Relaxed structures from a DFT study of F on P's site in In4AsP3 (P-43m)

They can include metastable forms and reference structures, such as a clean host or a free molecule. Learned potentials proposed many of the starting structures, and made any amorphous part.

A periodic cell (As6FIn24P17, charge +4), relaxed in HSE06:
48
Lattice="-5.9341 -5.9341 5.9341 -5.9341 5.9341 5.9341 -5.9341 0 -11.8683" pbc="T T T"
In -7.809 1.133 -7.166
P -8.797 -2.872 -6.063
P -9.029 2.982 -5.995
As -5.946 0.016 -5.847
In -9.986 -4.744 -5.015
In -7.41 -1.551 -4.363
In -10.419 1.511 -4.392
P -8.896 0.02 -3.022
P -2.971 -0.002 -2.968
P -11.855 3.029 -3.014
P -5.909 -2.951 -2.937
P -5.953 2.959 -2.936
F -10.573 -4.226 -2.388
In -13.353 1.549 -1.668
In -4.419 -1.47 -1.495
In -7.477 1.519 -1.5
In -7.38 -4.303 -1.421
In -10.457 4.409 -1.44
In -10.019 -1.192 -1.176
As -0.087 -0.024 -0.092
As -5.956 0.021 -0.036
As -11.931 0.097 -0.017
P -8.941 2.981 -0.029
P -8.864 -2.941 0.124
In -13.055 -1.891 1.129
In -10.347 1.554 1.548
In -4.504 1.556 1.455
In -7.495 4.451 1.469
In -10.344 -4.418 1.576
In -7.397 -1.42 1.56
P -5.95 -2.961 2.932
P -3.034 -0.007 2.855
P -6.004 2.97 2.896
P -8.905 0.04 2.965
P -15.312 0.519 3.286
In -7.466 -4.377 4.348
In -4.472 -1.526 4.34
In -4.533 4.427 4.288
In -10.403 -1.427 4.369
In -7.462 1.556 4.406
P -8.978 -2.98 5.844
As -11.905 0 5.918
As -5.89 0.026 5.879
P -8.911 2.982 5.918
In -7.796 -1.181 7.058
In -10.415 1.555 7.377
In -7.464 4.411 7.414
P -8.962 0.039 8.878

A periodic cell (As6FIn24P17, charge -2), relaxed in HSE06:
48
Lattice="-5.9341 -5.9341 5.9341 -5.9341 5.9341 5.9341 -5.9341 0 -11.8683" pbc="T T T"
In -7.451 -1.495 -10.3
In -7.555 1.892 -7.842
In -10.379 -1.566 -7.355
In -10.461 4.518 -7.225
As -5.997 0.2 -6.209
P -8.819 -3.038 -5.947
P -8.996 2.897 -5.905
As -11.823 -5.735 -5.638
In -7.358 -1.423 -4.624
In -4.438 1.448 -4.496
In -10.463 1.338 -4.443
In -10.265 -4.025 -3.997
In -13.51 -1.831 -4.002
P -8.792 -0.021 -3.052
F -11.881 -0.747 -2.955
P -2.978 -0.034 -2.959
P -11.875 2.899 -2.962
P -5.921 2.918 -2.992
In -10.239 -1.809 -1.898
In -10.371 4.441 -1.554
In -4.435 -1.569 -1.511
In -13.286 1.336 -1.483
In -7.446 1.49 -1.524
As -11.711 -0.237 -0.085
P -8.866 -3.025 -0.016
As -5.974 -0.052 0.002
P -8.934 2.941 -0.009
In -13.372 -1.565 1.439
In -7.465 -1.568 1.529
In -10.398 1.405 1.471
In -4.481 1.448 1.54
In -7.45 4.366 1.535
P -14.783 -0.048 2.927
P -11.876 2.961 2.889
P -5.968 -3.018 3.014
P -8.911 -0.033 2.98
P -3.04 -0.048 3.021
P -5.941 2.961 3.064
In -10.357 -1.569 4.431
In -13.342 1.446 4.409
In -7.447 -4.492 4.517
In -7.414 1.4 4.485
P -8.95 -3.027 5.967
As -6.104 -0.247 6.041
As -11.851 -0.05 5.951
P -8.886 2.935 5.961
In -10.375 1.487 7.479
P -9.022 -0.024 8.999

A periodic cell (As6FIn24P17, charge -4), relaxed in HSE06:
48
Lattice="-5.9341 -5.9341 5.9341 -5.9341 5.9341 5.9341 -5.9341 0 -11.8683" pbc="T T T"
In -7.345 -1.242 -10.293
F -5.926 0.547 -8.915
P -8.91 0.181 -8.849
In -7.231 2.008 -7.646
In -10.302 -1.393 -7.41
As -11.759 -5.763 -5.958
P -8.824 -2.928 -5.996
As -6.026 0.169 -5.933
P -8.963 3.01 -5.897
As -11.955 -0.1 -5.82
In -7.465 -1.414 -4.445
In -10.388 1.498 -4.425
In -10.55 -3.926 -4.237
In -13.122 -2.083 -4.224
P -14.678 -0.081 -3.053
P -5.928 -2.934 -2.991
P -2.956 -0.01 -2.98
P -11.859 3.038 -2.983
P -9.037 -0.088 -2.905
In -10.601 -2.084 -1.727
In -7.552 1.518 -1.582
In -10.445 4.694 -1.605
In -7.414 -4.404 -1.479
In -4.41 -1.517 -1.496
In -16.256 -1.41 -1.514
In -13.327 1.504 -1.531
As -11.757 -0.09 -0.137
As -5.974 0.04 -0.055
P -8.959 3.063 -0.08
P -8.854 -2.957 0.06
In -13.412 -1.392 1.449
In -10.384 1.527 1.415
In -10.36 -4.415 1.519
In -7.408 -1.482 1.525
In -4.433 1.533 1.452
In -7.437 4.417 1.469
P -11.922 -2.924 2.931
P -14.808 0.178 2.89
P -5.861 -2.92 2.974
P -8.891 0.073 2.953
P -5.921 2.998 2.966
In -7.419 -4.413 4.387
In -10.373 -1.486 4.378
In -7.393 1.519 4.497
P -8.926 -2.956 5.845
As -11.806 0.037 5.958
P -8.823 3.059 5.985
In -10.234 1.518 7.49

A periodic cell (As6FIn24P17, charge -3, atomic moments summing to 0.5 μB), relaxed in HSE06:
48
Lattice="-5.9341 -5.9341 5.9341 -5.9341 5.9341 5.9341 -5.9341 0 -11.8683" pbc="T T T"
In -7.349 -1.261 -10.3
F -5.924 0.55 -8.915
In -7.387 1.897 -7.735
In -10.351 -1.432 -7.373
P -8.818 -2.92 -5.965
As -6.012 0.223 -5.982
As -11.77 -5.712 -5.909
P -8.965 3.011 -5.929
As -11.974 -0.14 -5.756
In -7.413 -1.383 -4.478
In -10.391 1.508 -4.437
In -10.393 -4.033 -4.154
In -13.282 -1.976 -4.091
P -14.759 -0.014 -3.002
P -8.957 -0.022 -2.957
P -2.957 0.01 -2.98
P -11.858 3.039 -2.981
In -10.441 -1.98 -1.865
In -7.512 1.551 -1.566
In -10.437 4.674 -1.593
In -7.381 -4.406 -1.486
In -4.407 -1.52 -1.52
In -16.303 -1.382 -1.48
In -13.324 1.514 -1.52
As -11.738 -0.134 -0.203
As -5.971 0.028 -0.063
P -8.954 3.059 -0.072
P -8.857 -2.95 0.011
In -13.366 -1.432 1.411
In -10.373 1.489 1.391
In -10.346 -4.395 1.503
In -7.425 -1.479 1.505
In -4.468 1.531 1.459
In -7.444 4.415 1.493
P -11.889 -2.917 2.932
P -14.743 0.103 2.912
P -11.848 2.99 2.907
P -5.896 -2.915 2.973
P -8.892 0.058 2.954
P -3.041 0.107 2.996
P -5.936 2.991 3.002
In -7.434 -4.396 4.406
In -10.359 -1.481 4.403
In -7.406 1.486 4.519
P -8.924 -2.95 5.895
As -11.81 0.028 5.971
P -8.827 3.061 5.976
In -10.271 1.554 7.472

A periodic cell (As6FIn24P17, charge -1, atomic moments summing to 0.5 μB), relaxed in HSE06:
48
Lattice="-5.9341 -5.9341 5.9341 -5.9341 5.9341 5.9341 -5.9341 0 -11.8683" pbc="T T T"
In -7.4 -1.411 -10.303
P -8.827 0.092 -8.796
In -10.285 -1.504 -7.412
In -7.313 1.748 -7.403
As -5.863 0.04 -5.965
P -8.812 -2.967 -5.937
As -11.851 -0.047 -5.869
P -8.943 2.997 -5.883
As -11.764 -5.715 -5.699
In -7.407 -1.441 -4.447
In -10.321 1.472 -4.351
In -10.255 -4.067 -4.08
F -13.078 -2.979 -3.354
P -5.976 2.922 -3.026
P -11.836 2.981 -2.961
P -8.963 -0.13 -2.905
P -2.911 -0.003 -2.916
P -14.895 0.073 -2.884
In -10.526 -2.101 -1.809
In -7.387 -4.435 -1.467
In -4.408 -1.529 -1.501
In -7.468 1.443 -1.53
In -13.275 1.487 -1.464
In -10.295 4.429 -1.518
In -16.351 -1.408 -1.363
As -11.726 -0.179 -0.173
P -8.855 -2.972 0.009
As -5.898 0.016 0.019
P -8.868 2.947 0.005
In -13.34 -1.451 1.449
In -10.382 1.449 1.433
In -10.28 -4.433 1.518
In -7.438 -1.478 1.503
In -7.418 4.416 1.528
In -4.403 1.516 1.583
P -11.842 2.955 2.938
P -5.936 -2.916 3.012
P -14.757 0.002 2.979
P -8.907 0.015 2.973
P -5.918 3 3.049
In -10.442 -1.52 4.34
In -7.38 -4.425 4.501
In -7.427 1.493 4.478
P -9.019 -2.985 5.845
As -11.813 -0.005 5.97
P -8.852 3.009 5.987
In -7.777 -1.349 7.278
In -10.368 1.579 7.482

A periodic cell (As6FIn24P17, charge +2), relaxed in DD-RSH-CAM:
48
Lattice="-5.9341 -5.9341 5.9341 -5.9341 5.9341 5.9341 -5.9341 0 -11.8683" pbc="T T T"
In -7.572 1.546 -7.452
P -8.846 -2.909 -5.967
As -5.92 0.107 -6.034
P -8.936 3.024 -5.926
As -11.885 -0.085 -5.832
In -10.072 -4.682 -4.704
In -7.36 -1.451 -4.474
In -10.386 1.518 -4.438
P -5.9 -2.919 -2.992
P -8.849 0.046 -3.028
P -2.971 0.015 -2.964
P -11.849 2.996 -2.981
F -12.554 -2.963 -2.933
P -14.863 0.001 -2.905
In -13.334 1.528 -1.555
In -7.366 -4.385 -1.522
In -4.407 -1.487 -1.486
In -7.412 1.545 -1.491
In -10.361 4.43 -1.502
In -10.051 -1.216 -1.241
P -8.861 -3.001 0.023
As -11.905 0.012 0.018
As -5.959 -0.011 -0.004
As -0.092 0.028 0.025
P -8.908 2.975 0
In -10.372 -4.426 1.521
In -13.347 -1.549 1.543
In -7.417 -1.502 1.545
In -1.546 -1.519 1.543
In -10.339 1.514 1.527
In -4.504 1.51 1.511
In -7.456 4.423 1.528
P -11.832 -2.958 2.991
P -5.917 -2.971 2.979
P -14.786 0 3.008
P -8.898 -0.007 2.984
P -3.01 0.02 2.952
P -5.979 2.947 3.012
In -7.468 -4.38 4.408
In -4.458 -1.488 4.433
In -4.509 4.446 4.445
In -10.358 -1.477 4.463
In -7.452 1.458 4.496
P -8.934 -2.994 5.962
As -11.886 0.001 5.953
P -8.908 2.962 5.954
In -10.366 1.496 7.442
In -7.56 -1.539 7.498

A periodic cell (As6FIn24P17, charge +1, atomic moments summing to 0.5 μB), relaxed in DD-RSH-CAM:
48
Lattice="-5.9341 -5.9341 5.9341 -5.9341 5.9341 5.9341 -5.9341 0 -11.8683" pbc="T T T"
In -7.449 -1.479 -10.341
In -10.386 -1.525 -7.408
In -7.638 1.51 -7.411
In -10.448 4.506 -7.346
As -5.89 0.119 -6.053
P -8.828 -2.921 -5.946
P -8.966 3.017 -5.893
As -11.866 -5.791 -5.781
As -11.892 -0.091 -5.822
In -7.348 -1.429 -4.5
In -10.398 1.511 -4.4
In -10.213 -4.313 -4.331
P -8.838 0.031 -3.031
P -2.961 0.015 -2.962
P -11.873 2.994 -2.958
F -12.818 -2.964 -2.919
P -14.894 0.034 -2.886
In -10.184 -1.568 -1.594
In -4.409 -1.517 -1.523
In -13.328 1.495 -1.499
In -7.415 1.524 -1.504
In -10.33 4.438 -1.532
As -11.797 -0.099 -0.113
P -8.834 -2.992 0.004
As -5.931 -0.009 -0.014
P -8.894 2.975 -0.011
In -10.338 -4.405 1.501
In -13.328 -1.497 1.475
In -7.423 -1.487 1.521
In -10.342 1.463 1.456
In -4.507 1.524 1.536
In -7.443 4.424 1.526
P -11.834 2.976 2.902
P -11.851 -2.958 2.955
P -5.952 -2.965 2.995
P -14.759 0.002 2.98
P -8.896 0 2.974
P -3.039 -0.007 2.962
P -5.967 2.98 3.051
In -10.365 -1.496 4.426
In -13.294 1.517 4.421
In -7.446 -4.423 4.457
In -7.451 1.46 4.502
P -8.956 -3 5.946
As -11.848 -0.006 5.958
P -8.899 2.979 5.96
In -7.636 -1.503 7.484
In -10.379 1.532 7.463

A periodic cell (As6FIn24P17), relaxed in DD-RSH-CAM:
48
Lattice="-5.9341 -5.9341 5.9341 -5.9341 5.9341 5.9341 -5.9341 0 -11.8683" pbc="T T T"
In -7.398 -1.45 -10.344
In -10.351 -1.571 -7.377
In -7.644 1.539 -7.416
As -5.858 0.14 -6.078
P -8.812 -2.971 -5.906
P -8.97 3.013 -5.864
As -11.873 -0.089 -5.827
As -11.769 -5.703 -5.666
In -7.336 -1.411 -4.527
In -10.371 1.483 -4.357
In -10.264 -4.035 -4.032
F -13.04 -2.869 -2.953
P -8.833 -0.019 -2.997
P -2.941 0.014 -2.95
P -14.91 0.071 -2.865
P -11.863 2.982 -2.942
In -10.26 -1.882 -1.887
In -10.288 4.463 -1.569
In -4.403 -1.541 -1.542
In -7.416 1.498 -1.514
In -16.376 -1.391 -1.353
In -13.293 1.467 -1.449
As -11.7 -0.217 -0.231
P -8.819 -2.962 -0.023
As -5.912 -0.018 -0.012
P -8.88 2.976 -0.019
In -13.296 -1.457 1.437
In -10.349 1.413 1.386
In -10.292 -4.383 1.482
In -7.425 -1.496 1.514
In -7.428 4.42 1.529
In -4.495 1.521 1.552
P -11.863 -2.975 2.926
P -14.737 0.024 2.932
P -11.821 2.946 2.869
P -5.971 -2.963 3.026
P -8.893 0.004 2.969
P -3.03 -0.02 2.979
P -5.946 2.999 3.077
In -10.375 -1.52 4.386
In -13.284 1.495 4.435
In -7.411 -4.467 4.521
In -7.442 1.461 4.503
P -8.971 -2.999 5.929
As -11.809 -0.015 5.963
P -8.878 2.989 5.974
In -7.712 -1.423 7.427
In -10.385 1.56 7.485

A periodic cell (As6FIn24P17, charge +4), relaxed in DD-RSH-CAM:
48
Lattice="-5.9341 -5.9341 5.9341 -5.9341 5.9341 5.9341 -5.9341 0 -11.8683" pbc="T T T"
In -7.783 1.157 -7.181
P -8.794 -2.863 -6.072
As -11.813 0.013 -5.987
P -9.03 2.993 -6.001
As -5.944 0.017 -5.845
In -9.963 -4.756 -5.035
In -7.412 -1.55 -4.36
In -10.414 1.513 -4.4
P -8.903 0.017 -3.017
P -2.971 0.001 -2.968
P -11.848 3.032 -3.023
P -5.913 -2.951 -2.928
P -5.961 2.971 -2.923
F -10.579 -4.282 -2.368
In -13.348 1.555 -1.675
In -4.411 -1.475 -1.493
In -7.478 1.514 -1.494
In -7.397 -4.308 -1.423
In -10.449 4.409 -1.445
In -10.043 -1.195 -1.174
As -0.086 -0.019 -0.09
As -5.952 0.015 -0.039
As -11.947 0.106 -0.007
P -8.944 2.978 -0.028
P -8.875 -2.938 0.13
In -13.079 -1.871 1.151
In -4.506 1.556 1.446
In -7.5 4.446 1.47
In -10.356 -4.414 1.588
In -7.395 -1.419 1.557
In -10.354 1.557 1.552
P -3.024 0.008 2.848
P -5.945 -2.963 2.926
P -6.003 2.965 2.896
P -8.901 0.044 2.962
P -15.341 0.537 3.289
In -7.457 -4.377 4.349
In -4.461 -1.523 4.327
In -4.535 4.433 4.283
In -10.395 -1.42 4.371
In -7.45 1.547 4.415
P -8.973 -2.982 5.841
As -11.917 -0.006 5.913
P -8.909 2.974 5.92
In -7.78 -1.195 7.069
In -10.421 1.544 7.368
In -7.464 4.413 7.41
P -8.958 0.041 8.878

A periodic cell (As6FIn24P17, charge -2), relaxed in DD-RSH-CAM:
48
Lattice="-5.9341 -5.9341 5.9341 -5.9341 5.9341 5.9341 -5.9341 0 -11.8683" pbc="T T T"
In -7.454 -1.492 -10.299
In -7.546 1.894 -7.846
In -10.382 -1.571 -7.357
In -10.466 4.521 -7.233
As -6 0.204 -6.214
P -8.825 -3.048 -5.946
P -9.003 2.888 -5.917
As -11.827 -5.736 -5.641
In -7.363 -1.421 -4.633
In -4.444 1.445 -4.498
In -10.464 1.333 -4.438
In -10.282 -4.025 -3.998
In -13.469 -1.811 -3.994
P -8.787 -0.021 -3.051
P -2.979 -0.033 -2.96
P -11.88 2.896 -2.962
P -5.924 2.921 -2.996
F -11.844 -0.771 -2.926
In -10.225 -1.807 -1.88
In -10.379 4.442 -1.556
In -4.437 -1.572 -1.52
In -13.279 1.328 -1.477
In -7.443 1.489 -1.522
As -11.71 -0.243 -0.075
P -8.862 -3.031 -0.013
As -5.97 -0.052 -0.003
P -8.941 2.941 -0.012
In -13.385 -1.569 1.433
In -7.462 -1.561 1.524
In -10.401 1.404 1.47
In -4.486 1.457 1.534
In -7.453 4.371 1.527
P -14.793 -0.045 2.919
P -11.885 2.962 2.883
P -5.974 -3.02 3.013
P -8.907 -0.028 2.978
P -3.045 -0.041 3.022
P -5.95 2.962 3.064
In -10.349 -1.57 4.426
In -13.341 1.44 4.406
In -7.456 -4.49 4.525
In -7.416 1.398 4.498
As -11.847 -0.054 5.945
P -8.939 -3.009 5.983
As -6.098 -0.248 6.047
P -8.89 2.939 5.96
In -10.38 1.486 7.479
P -9.013 -0.023 8.995

A periodic cell (As6FIn24P17, charge -4), relaxed in DD-RSH-CAM:
48
Lattice="-5.9341 -5.9341 5.9341 -5.9341 5.9341 5.9341 -5.9341 0 -11.8683" pbc="T T T"
In -7.329 -1.229 -10.283
F -5.913 0.553 -8.89
P -8.905 0.189 -8.845
In -7.227 2.007 -7.639
In -10.304 -1.387 -7.408
As -11.75 -5.757 -5.952
P -8.833 -2.937 -5.996
As -6.035 0.167 -5.926
P -8.966 3.007 -5.901
As -11.961 -0.101 -5.817
In -7.474 -1.417 -4.447
In -10.393 1.497 -4.425
In -10.552 -3.932 -4.229
In -13.121 -2.083 -4.227
P -14.674 -0.084 -3.062
P -5.929 -2.933 -2.994
P -2.957 -0.008 -2.981
P -11.854 3.041 -2.978
P -9.047 -0.093 -2.903
In -10.606 -2.081 -1.729
In -7.555 1.513 -1.584
In -10.446 4.699 -1.595
In -7.409 -4.406 -1.478
In -4.406 -1.52 -1.495
In -16.257 -1.404 -1.516
In -13.326 1.502 -1.535
As -11.753 -0.091 -0.146
As -5.976 0.035 -0.06
P -8.962 3.062 -0.083
P -8.858 -2.955 0.054
In -13.412 -1.389 1.439
In -10.387 1.524 1.411
In -4.436 1.528 1.445
In -10.365 -4.417 1.515
In -7.408 -1.484 1.524
In -7.439 4.416 1.47
P -11.929 -2.924 2.926
P -14.806 0.177 2.889
P -5.857 -2.919 2.973
P -8.891 0.075 2.951
P -5.92 2.996 2.965
In -7.412 -4.416 4.389
In -10.376 -1.489 4.373
In -7.393 1.519 4.499
P -8.924 -2.954 5.843
As -11.806 0.032 5.957
P -8.811 3.069 5.995
In -10.233 1.516 7.483

A periodic cell (As6FIn24P17, charge -3, atomic moments summing to 0.5 μB), relaxed in DD-RSH-CAM:
48
Lattice="-5.9341 -5.9341 5.9341 -5.9341 5.9341 5.9341 -5.9341 0 -11.8683" pbc="T T T"
In -7.335 -1.248 -10.287
F -5.888 0.556 -8.853
In -7.364 1.885 -7.729
In -10.353 -1.433 -7.373
P -8.837 -2.936 -5.955
As -6.014 0.207 -5.966
As -11.767 -5.705 -5.894
P -8.962 3.007 -5.948
As -11.973 -0.135 -5.759
In -7.424 -1.397 -4.48
In -10.394 1.517 -4.44
In -10.401 -4.054 -4.127
In -13.28 -1.968 -4.112
P -14.757 -0.016 -3.015
P -8.972 -0.028 -2.962
P -2.954 0.019 -2.982
P -11.851 3.045 -2.975
In -10.458 -1.967 -1.852
In -7.516 1.544 -1.579
In -10.423 4.666 -1.57
In -7.376 -4.407 -1.49
In -4.404 -1.516 -1.527
In -16.309 -1.373 -1.483
In -13.331 1.521 -1.531
As -11.749 -0.126 -0.214
As -5.978 0.025 -0.073
P -8.945 3.054 -0.07
P -8.862 -2.945 0.001
In -13.363 -1.438 1.398
In -10.377 1.482 1.378
In -10.35 -4.392 1.493
In -7.43 -1.48 1.502
In -4.478 1.526 1.453
In -7.444 4.417 1.497
P -11.89 -2.916 2.927
P -14.735 0.091 2.912
P -11.845 2.986 2.901
P -5.897 -2.913 2.968
P -8.893 0.065 2.95
P -3.036 0.116 3.002
P -5.937 2.989 3.004
In -7.427 -4.394 4.411
In -10.36 -1.479 4.396
In -7.411 1.486 4.528
P -8.929 -2.947 5.891
As -11.811 0.027 5.969
P -8.822 3.076 5.981
In -10.272 1.556 7.464

A periodic cell (As6FIn24P17, charge -1, atomic moments summing to 0.5 μB), relaxed in DD-RSH-CAM:
48
Lattice="-5.9341 -5.9341 5.9341 -5.9341 5.9341 5.9341 -5.9341 0 -11.8683" pbc="T T T"
In -7.403 -1.409 -10.302
P -8.829 0.095 -8.793
In -7.302 1.77 -7.451
In -10.286 -1.506 -7.404
As -5.871 0.053 -5.985
P -8.813 -2.97 -5.929
As -11.849 -0.048 -5.868
P -8.931 2.987 -5.894
As -11.767 -5.714 -5.693
In -7.398 -1.433 -4.458
In -10.318 1.468 -4.358
In -10.25 -4.078 -4.075
F -13.095 -2.979 -3.403
P -5.986 2.917 -3.026
P -11.836 2.982 -2.965
P -8.963 -0.134 -2.905
P -2.91 -0.003 -2.914
P -14.889 0.064 -2.88
In -10.522 -2.077 -1.792
In -7.381 -4.428 -1.469
In -4.403 -1.528 -1.497
In -7.476 1.438 -1.52
In -13.273 1.492 -1.464
In -10.299 4.429 -1.514
In -16.35 -1.408 -1.353
As -11.724 -0.169 -0.169
P -8.861 -2.974 0.011
As -5.905 0.007 0.023
P -8.867 2.953 0.011
In -13.336 -1.453 1.442
In -10.374 1.449 1.436
In -10.291 -4.443 1.517
In -7.446 -1.486 1.511
In -7.413 4.419 1.531
In -4.413 1.512 1.58
P -11.837 2.96 2.932
P -5.939 -2.915 3.018
P -14.751 0 2.983
P -8.908 0.016 2.983
P -5.915 3.002 3.054
In -10.447 -1.523 4.339
In -7.379 -4.427 4.508
In -7.424 1.495 4.483
P -9.025 -2.986 5.843
As -11.811 -0.002 5.97
P -8.855 3.004 5.993
In -7.769 -1.359 7.278
In -10.37 1.571 7.494

A periodic cell (As6FIn24P17, charge +1, atomic moments summing to 0.5 μB), relaxed in r2SCAN+rVV10:
48
Lattice="-5.9341 -5.9341 5.9341 -5.9341 5.9341 5.9341 -5.9341 0 -11.8683" pbc="T T T"
In -7.582 1.635 -7.56
As -5.944 0.152 -6.103
P -8.833 -2.91 -5.977
P -8.972 2.999 -5.93
As -11.928 -5.818 -5.822
As -11.94 -0.124 -5.793
In -10.16 -4.433 -4.468
In -7.355 -1.418 -4.525
In -10.409 1.494 -4.437
P -8.839 0.043 -3.051
F -10.956 -2.955 -2.994
P -2.972 0.013 -2.982
P -11.864 2.995 -2.979
In -10.142 -1.475 -1.524
In -4.423 -1.506 -1.53
In -13.344 1.511 -1.538
In -7.424 1.544 -1.53
In -10.355 4.456 -1.53
As -11.85 -0.086 -0.112
P -8.839 -3 -0.009
As -5.964 -0.009 -0.032
P -8.909 2.979 -0.026
In -10.355 1.465 1.441
In -10.358 -4.425 1.471
In -13.351 -1.535 1.468
In -7.433 -1.498 1.516
In -1.548 -1.49 1.543
In -4.513 1.515 1.505
In -7.452 4.414 1.521
P -11.841 -2.962 2.935
P -11.839 2.987 2.879
P -5.941 -2.962 2.978
P -14.76 -0.012 2.968
P -8.902 0.003 2.958
P -3.05 0.009 2.959
P -5.968 2.966 3.035
In -7.47 -4.398 4.422
In -10.371 -1.485 4.412
In -13.297 1.525 4.393
In -4.479 -1.496 4.464
In -7.452 1.452 4.495
In -4.526 4.501 4.505
P -8.965 -2.993 5.93
As -11.868 -0.009 5.941
P -8.905 2.98 5.939
In -10.376 1.525 7.433
In -7.607 -1.607 7.571
P -8.97 0.028 8.964
